Relaxed surfaces of FeO2H (R3m)

Miller indices refer to the conventional cell with roughly a = 3.0 Å, c = 13.7 Å. A slab's termination, or an adsorbate's site, needn't be the most stable one. Unless it was free, the lattice is the bulk crystal's, which may come from another functional.

A (0001) slab (12 Fe, 12 H and 24 O atoms, net moment 1 μB), relaxed in r2SCAN+rVV10 with the first 20 atoms held:
48
Lattice="5.2319 0 0 0 6.0932 0 0 0 28.0505" pbc="T T F"
H 1.718 0.003 11.707
H 4.334 1.52 11.707
H 1.718 3.05 11.707
H 4.334 4.566 11.707
O 4.307 1.547 13.328
O 1.691 3.023 13.328
O 4.307 4.593 13.328
O 1.691 6.07 13.328
Fe 3.458 0.006 14.207
Fe 0.842 1.517 14.207
Fe 3.458 3.053 14.207
Fe 0.842 4.564 14.207
O 5.186 0.008 15.345
O 2.571 1.516 15.345
O 5.186 3.054 15.345
O 2.571 4.562 15.345
H 5.162 0.003 16.344
H 2.546 1.52 16.344
H 5.162 3.05 16.344
H 2.546 4.566 16.344
H 0.885 1.523 7.638
H 3.502 3.048 7.638
O 0.847 1.535 8.598
O 3.463 3.035 8.598
O 0.824 4.589 8.693
O 3.439 6.073 8.693
Fe 2.56 4.626 9.549
Fe 5.176 6.036 9.549
Fe 2.638 1.443 9.69
Fe 0.022 3.127 9.69
O 1.666 0.012 10.715
O 4.392 1.543 10.696
O 1.776 3.027 10.696
O 4.282 4.558 10.715
O 2.568 4.529 17.851
O 0.008 0.083 17.957
O 2.42 1.495 17.994
O 5.071 3.043 17.97
Fe 4.225 1.517 18.843
Fe 1.614 3.142 18.773
Fe 4.312 4.657 18.882
Fe 1.686 6.081 18.922
O 0.853 4.739 19.824
O 3.289 6.088 19.823
O 0.707 1.624 20.024
O 3.36 3.105 19.973
H 3.249 3.169 20.926
H 0.683 1.523 20.979

A (11-20) slab (16 Fe, 16 H and 32 O atoms), relaxed in r2SCAN+rVV10:
64
Lattice="5.2319 0 0 -1.6567 9.2737 0 0 0 24.8185" pbc="T T F"
H 0.795 2.562 6.969
O 0.712 3.543 7.024
H 2.584 7.198 6.973
O 2.507 8.179 7.024
O 1.059 0.809 7.13
O 2.838 5.447 7.131
Fe 4.382 4.561 7.316
Fe 0.946 9.197 7.316
Fe 1.813 4.614 8.466
Fe -1.624 9.252 8.466
O 3.533 0.907 8.634
O 0.081 5.543 8.635
H 3.535 2.413 8.678
O 3.505 3.426 8.688
H 0.093 7.049 8.679
O 0.068 8.063 8.689
O 0.881 0.843 10.109
H 0.888 2.5 10.092
O 0.908 3.496 10.079
O 2.661 5.48 10.109
H 2.678 7.137 10.092
O 2.703 8.133 10.079
Fe -0.818 4.625 10.182
Fe 0.978 9.262 10.182
Fe 1.804 4.618 11.604
Fe -1.632 9.256 11.604
O 3.491 0.868 11.657
H 3.521 2.483 11.675
O 3.541 3.481 11.69
O 0.038 5.504 11.658
H 0.08 7.12 11.675
O 0.105 8.118 11.689
H 0.906 2.483 13.143
O 0.925 3.481 13.129
H 2.696 7.12 13.143
O 2.721 8.118 13.129
O 0.875 0.868 13.161
Fe -0.812 4.618 13.214
O 2.654 5.504 13.161
Fe 0.984 9.256 13.215
Fe 1.798 4.625 14.636
Fe -1.638 9.262 14.636
O 3.497 0.843 14.71
H 3.504 2.5 14.726
O 3.524 3.496 14.739
O 0.045 5.48 14.709
H 0.062 7.137 14.726
O 0.087 8.133 14.74
H 0.92 2.413 16.14
O 0.889 3.426 16.13
H 2.709 7.049 16.139
O 2.684 8.063 16.13
O 0.917 0.907 16.184
O 2.697 5.543 16.184
Fe -0.803 4.614 16.352
Fe 0.992 9.252 16.353
Fe 1.766 4.561 17.502
Fe 3.562 9.197 17.503
O 3.675 0.809 17.689
O 0.222 5.447 17.687
H 3.411 2.562 17.849
O 3.328 3.543 17.795
H -0.032 7.198 17.845
O -0.109 8.179 17.795

A (0001) slab (12 Fe, 12 H and 24 O atoms), relaxed in r2SCAN+rVV10 with the first 16 atoms held:
48
Lattice="5.2319 0 0 0 6.0932 0 0 0 26.4295" pbc="T T F"
O 4.307 1.547 11.707
O 1.691 3.023 11.707
O 4.307 4.593 11.707
O 1.691 6.07 11.707
Fe 3.458 0.006 12.586
Fe 0.842 1.517 12.586
Fe 3.458 3.053 12.586
Fe 0.842 4.564 12.586
O 5.186 0.008 13.724
O 2.571 1.516 13.724
O 5.186 3.054 13.724
O 2.571 4.562 13.724
H 5.162 0.003 14.723
H 2.546 1.52 14.723
H 5.162 3.05 14.723
H 2.546 4.566 14.723
O 0.938 1.549 7.05
O 3.554 3.021 7.05
O 0.938 4.595 7.05
O 3.554 6.067 7.05
Fe 2.691 1.527 7.826
Fe 0.075 3.043 7.826
Fe 2.691 4.574 7.826
Fe 0.075 6.09 7.826
O 1.769 0.026 9.007
O 4.385 1.498 9.007
O 1.769 3.072 9.007
O 4.385 4.544 9.007
H 1.727 0.01 9.991
H 4.343 1.513 9.991
H 1.726 3.057 9.991
H 4.342 4.56 9.991
O 2.526 1.563 16.43
O 5.142 3.007 16.431
O 2.526 4.61 16.431
O 5.142 6.054 16.43
Fe 1.686 0.016 17.243
Fe 4.302 1.507 17.243
Fe 1.686 3.063 17.243
Fe 4.302 4.554 17.243
O 3.403 0.024 18.489
O 0.787 1.499 18.489
O 3.403 3.071 18.489
O 0.787 4.546 18.489
H 3.312 0.123 19.438
H 0.696 1.4 19.438
H 3.312 3.168 19.438
H 0.696 4.448 19.438

A (01-12) slab (24 Fe, 24 H and 48 O atoms, net moment 0.1 μB), relaxed in r2SCAN+rVV10 with the first 32 atoms held:
96
Lattice="6.0932 0 0 0 9.939 0 0 0 27.2391" pbc="T T F"
O 3.039 4.516 11.952
O 6.085 4.516 11.952
O 3.039 9.486 11.952
O 6.085 9.486 11.952
H 3.043 3.576 12.289
H 6.09 3.576 12.289
H 3.043 8.545 12.289
H 6.09 8.545 12.289
Fe 1.529 0.927 12.37
Fe 4.576 0.927 12.37
Fe 1.529 5.897 12.37
Fe 4.576 5.897 12.37
O 0.024 2.053 12.847
O 3.07 2.053 12.847
O 0.024 7.023 12.847
O 3.07 7.023 12.847
O 1.531 0.488 14.393
O 4.578 0.488 14.393
O 1.531 5.457 14.393
O 4.578 5.457 14.393
H 1.527 4.517 14.729
H 4.573 4.517 14.729
H 1.527 9.486 14.729
H 4.573 9.486 14.729
Fe 3.04 1.868 14.811
Fe 6.087 1.868 14.811
Fe 3.04 6.838 14.811
Fe 6.087 6.838 14.811
O 1.5 2.994 15.287
O 4.546 2.994 15.287
O 1.5 7.964 15.287
O 4.546 7.964 15.287
O 3.065 2.525 7.12
O 6.092 2.51 7.145
O 0.018 7.494 7.12
O 3.046 7.48 7.145
H 3.075 1.545 7.265
H 6.091 1.532 7.296
H 0.028 6.515 7.265
H 3.044 6.502 7.296
Fe 1.523 3.626 7.707
Fe 4.572 3.669 7.674
Fe 1.525 8.638 7.674
Fe 4.57 8.596 7.707
O 0.001 4.908 7.903
O 3.057 4.902 7.934
O 0.011 9.871 7.934
O 3.048 9.878 7.903
O 1.516 3.473 9.618
O 4.577 3.491 9.647
O 4.562 8.442 9.618
O 1.531 8.46 9.647
Fe 0.072 4.815 9.902
Fe 2.97 4.819 9.907
Fe 3.119 9.784 9.902
Fe 6.017 9.788 9.907
H 1.507 2.045 10.03
H 4.57 2.523 9.979
H 4.554 7.014 10.03
H 1.524 7.492 9.979
O 1.508 1.07 10.34
O 4.555 6.04 10.34
O 4.548 1.08 10.377
O 1.501 6.05 10.377
O 3.038 1.422 16.826
O 6.085 1.422 16.826
O 3.038 6.391 16.826
O 6.085 6.391 16.826
H 3.038 0.454 17.113
H 6.085 0.454 17.112
H 3.038 5.423 17.112
H 6.085 5.423 17.113
Fe 1.52 2.754 17.304
Fe 4.567 2.754 17.304
Fe 1.52 7.724 17.304
Fe 4.567 7.724 17.304
O 0.004 3.962 17.586
O 3.051 3.962 17.586
O 0.004 8.932 17.586
O 3.051 8.932 17.586
O 1.526 2.565 19.312
O 4.573 2.565 19.312
O 1.526 7.534 19.312
O 4.573 7.534 19.312
Fe 3.039 3.816 19.515
Fe 6.086 3.815 19.515
Fe 3.039 8.785 19.515
Fe 6.086 8.785 19.515
H 1.508 0.962 19.912
H 4.555 0.962 19.912
H 1.508 5.931 19.912
H 4.555 5.931 19.912
O 1.508 4.951 20.064
O 4.554 4.951 20.064
O 1.508 9.921 20.064
O 4.554 9.921 20.064

A (01-15) slab (24 Fe, 24 H and 48 O atoms), relaxed in r2SCAN+rVV10 with the first 32 atoms held:
96
Lattice="6.0932 0 0 0 12.7893 0 0 0 24.4348" pbc="T T F"
Fe 3.04 3.598 10.864
Fe 6.087 3.598 10.864
O 1.5 4.82 10.874
O 4.546 4.82 10.874
Fe 1.529 9.993 10.864
Fe 4.576 9.993 10.864
O 0.024 11.215 10.874
O 3.07 11.215 10.874
O 1.531 2.162 11.004
O 4.578 2.162 11.004
O 3.039 8.556 11.004
O 6.085 8.556 11.004
H 1.527 1.421 11.674
H 4.573 1.421 11.674
H 3.043 7.816 11.674
H 6.09 7.816 11.674
O 1.5 0.227 12.771
O 4.546 0.227 12.771
Fe 1.529 5.399 12.761
Fe 4.576 5.399 12.761
O 0.024 6.622 12.771
O 3.07 6.622 12.771
Fe 3.04 11.794 12.761
Fe 6.087 11.794 12.761
O 3.039 3.963 12.901
O 6.085 3.963 12.901
O 1.531 10.358 12.901
O 4.578 10.358 12.901
H 3.043 3.222 13.571
H 6.09 3.222 13.571
H 1.527 9.617 13.571
H 4.573 9.617 13.571
O 1.494 1.162 7.122
O 4.54 1.162 7.122
O 3.042 5.072 7.08
O 6.088 5.072 7.08
O 0.03 7.557 7.122
O 3.076 7.557 7.122
O 1.528 11.466 7.08
O 4.575 11.466 7.08
Fe 1.51 6.333 7.259
Fe 4.557 6.333 7.259
Fe 0.013 12.728 7.259
Fe 3.06 12.728 7.259
H 0.009 4.195 7.511
H 3.056 4.195 7.511
H 1.514 10.59 7.511
H 4.56 10.59 7.511
Fe 1.526 1.854 8.915
Fe 4.573 1.854 8.915
Fe 3.044 8.249 8.915
Fe 6.09 8.249 8.915
O 0.027 3.045 8.985
O 3.073 3.045 8.985
O 1.497 9.439 8.985
O 4.543 9.439 8.985
O 3.025 0.379 9.185
O 6.072 0.379 9.185
O 1.545 6.773 9.185
O 4.591 6.774 9.185
H 1.536 6.025 9.85
H 4.583 6.025 9.85
H 3.034 12.42 9.85
H 6.08 12.42 9.85
Fe 1.519 0.794 14.646
Fe 4.565 0.794 14.646
O 0.031 2.016 14.638
O 3.078 2.016 14.638
Fe 0.005 7.189 14.646
Fe 3.051 7.189 14.646
O 1.492 8.411 14.638
O 4.538 8.411 14.638
O 1.533 5.772 14.838
O 4.58 5.772 14.838
O 3.036 12.167 14.838
O 6.083 12.167 14.838
H 1.514 5.029 15.505
H 4.56 5.029 15.505
H 0.01 11.423 15.505
H 3.056 11.423 15.505
Fe 2.99 2.739 16.426
Fe 6.037 2.739 16.426
Fe 1.58 9.134 16.426
Fe 4.626 9.134 16.426
O 1.466 3.762 16.566
O 4.513 3.762 16.566
O 0.057 10.156 16.566
O 3.104 10.156 16.566
O 1.58 1.197 16.755
O 4.627 1.197 16.755
O 2.99 7.591 16.755
O 6.036 7.591 16.755
H 1.702 0.387 17.263
H 4.749 0.387 17.263
H 2.868 6.782 17.263
H 5.914 6.782 17.263

A (0001) slab (48 Fe, 48 H and 96 O atoms), relaxed in r2SCAN+rVV10 with the first 80 atoms held:
192
Lattice="10.4638 0 0 0 12.1864 0 0 0 28.0505" pbc="T T F"
H 1.718 0.003 11.707
H 6.95 0.003 11.707
H 4.334 1.52 11.707
H 9.566 1.52 11.707
H 1.718 3.05 11.707
H 6.95 3.05 11.707
H 4.334 4.566 11.707
H 9.566 4.566 11.707
H 1.718 6.097 11.707
H 6.95 6.097 11.707
H 4.334 7.613 11.707
H 9.566 7.613 11.707
H 1.718 9.143 11.707
H 6.95 9.143 11.707
H 4.334 10.66 11.707
H 9.566 10.66 11.707
O 4.307 1.547 13.328
O 9.539 1.547 13.328
O 1.691 3.023 13.328
O 6.923 3.023 13.328
O 4.307 4.593 13.328
O 9.539 4.593 13.328
O 1.691 6.07 13.328
O 6.923 6.07 13.328
O 4.307 7.64 13.328
O 9.539 7.64 13.328
O 1.691 9.116 13.328
O 6.923 9.116 13.328
O 4.307 10.687 13.328
O 9.539 10.687 13.328
O 1.691 12.163 13.328
O 6.923 12.163 13.328
Fe 3.458 0.006 14.207
Fe 8.69 0.006 14.207
Fe 0.842 1.517 14.207
Fe 6.074 1.517 14.207
Fe 3.458 3.053 14.207
Fe 8.69 3.053 14.207
Fe 0.842 4.564 14.207
Fe 6.074 4.564 14.207
Fe 3.458 6.099 14.207
Fe 8.69 6.099 14.207
Fe 0.842 7.61 14.207
Fe 6.074 7.61 14.207
Fe 3.458 9.146 14.207
Fe 8.69 9.146 14.207
Fe 0.842 10.657 14.207
Fe 6.074 10.657 14.207
O 5.186 0.008 15.345
O 10.418 0.008 15.345
O 2.571 1.516 15.345
O 7.802 1.516 15.345
O 5.186 3.054 15.345
O 10.418 3.054 15.345
O 2.571 4.562 15.345
O 7.802 4.562 15.345
O 5.186 6.101 15.345
O 10.418 6.101 15.345
O 2.571 7.609 15.345
O 7.802 7.609 15.345
O 5.186 9.148 15.345
O 10.418 9.148 15.345
O 2.571 10.655 15.345
O 7.802 10.655 15.345
H 5.162 0.003 16.344
H 10.394 0.003 16.344
H 2.546 1.52 16.344
H 7.778 1.52 16.344
H 5.162 3.05 16.344
H 10.394 3.05 16.344
H 2.546 4.566 16.344
H 7.778 4.566 16.344
H 5.162 6.097 16.344
H 10.394 6.097 16.344
H 2.546 7.613 16.344
H 7.778 7.613 16.344
H 5.162 9.143 16.344
H 10.394 9.143 16.344
H 2.546 10.66 16.344
H 7.778 10.66 16.344
H 8.66 0.024 7.693
H 0.867 1.559 7.687
H 8.651 9.06 7.693
H 0.939 10.642 7.694
O 0.847 1.503 8.648
O 6.096 1.564 8.7
O 3.47 3.017 8.701
O 8.745 3.001 8.727
O 0.859 4.579 8.703
O 6.1 4.605 8.693
O 3.471 6.06 8.69
O 8.725 6.085 8.711
O 6.124 7.64 8.714
O 0.864 7.665 8.705
O 3.457 9.12 8.706
O 8.713 9.146 8.651
O 0.852 10.679 8.652
O 6.115 10.696 8.709
O 3.454 12.165 8.718
O 8.719 12.165 8.653
Fe 5.243 0.023 9.471
Fe 5.239 3.086 9.498
Fe 2.642 4.579 9.512
Fe 7.856 4.576 9.469
Fe 0.041 6.091 9.482
Fe 5.222 6.076 9.504
Fe 2.658 7.587 9.51
Fe 5.229 9.097 9.487
Fe 2.733 1.56 9.592
Fe 7.787 1.631 9.595
Fe 10.444 3.168 9.63
Fe 7.798 7.489 9.629
Fe 2.757 10.657 9.606
Fe 0.065 9.027 9.672
Fe 7.718 10.639 9.7
Fe 0.001 0.007 9.79
O 7.038 0.032 10.707
O 4.388 1.496 10.711
O 9.608 1.492 10.706
O 1.698 2.995 10.702
O 6.97 3.08 10.71
O 4.336 4.544 10.705
O 9.566 4.589 10.711
O 1.718 6.118 10.702
O 6.947 6.074 10.713
O 4.357 7.608 10.703
O 9.546 7.646 10.706
O 7.014 9.13 10.709
O 1.737 9.207 10.712
O 4.417 10.653 10.71
O 9.582 10.663 10.692
O 1.712 12.172 10.704
O 5.085 0.012 17.918
O 2.464 4.541 17.901
O 5.166 6.047 17.913
O 2.5 7.621 17.903
O 7.829 7.67 17.921
O 5.138 9.096 17.904
O 2.525 10.728 17.94
O 7.82 10.688 17.926
O 7.727 1.54 18.005
O 2.497 1.552 17.971
O 5.125 3.045 17.991
O 10.325 3.009 17.989
O 7.745 4.601 17.987
O 10.381 6.053 17.984
O 10.415 9.117 17.972
O 10.361 12.166 17.974
Fe 4.297 1.513 18.768
Fe 9.47 1.496 18.807
Fe 1.659 3.07 18.783
Fe 6.875 3.06 18.799
Fe 9.504 4.59 18.817
Fe 1.777 6.139 18.814
Fe 6.835 6.192 18.793
Fe 9.54 7.618 18.773
Fe 1.806 9.153 18.823
Fe 9.506 10.619 18.763
Fe 1.684 12.174 18.803
Fe 4.246 4.684 18.864
Fe 6.79 9.084 18.949
Fe 4.342 10.559 18.9
Fe 6.835 12.048 18.868
Fe 4.283 7.632 19.125
O 3.386 6.051 19.907
O 6.058 7.589 19.93
O 3.387 9.144 19.92
O 6.029 10.664 19.89
O 3.397 0.025 20
O 8.632 0.001 20.018
O 0.759 1.512 20.007
O 6.005 1.492 20.009
O 3.371 3.066 19.993
O 8.619 3.063 20.032
O 0.775 4.549 20.002
O 6.015 4.558 20.019
O 8.63 6.122 19.998
O 0.803 7.617 19.992
O 8.638 9.154 20.003
O 0.787 10.674 19.997
H 3.304 3.206 20.941
H 8.487 6.248 20.939
H 0.94 7.549 20.94
H 0.863 10.561 20.946
H 0.711 1.445 20.963
H 5.879 1.4 20.956
H 8.518 3.117 20.984
H 0.785 4.523 20.961
H 5.908 4.707 20.961
H 8.555 9.196 20.959
H 3.399 12.154 20.958
H 8.544 12.157 20.973
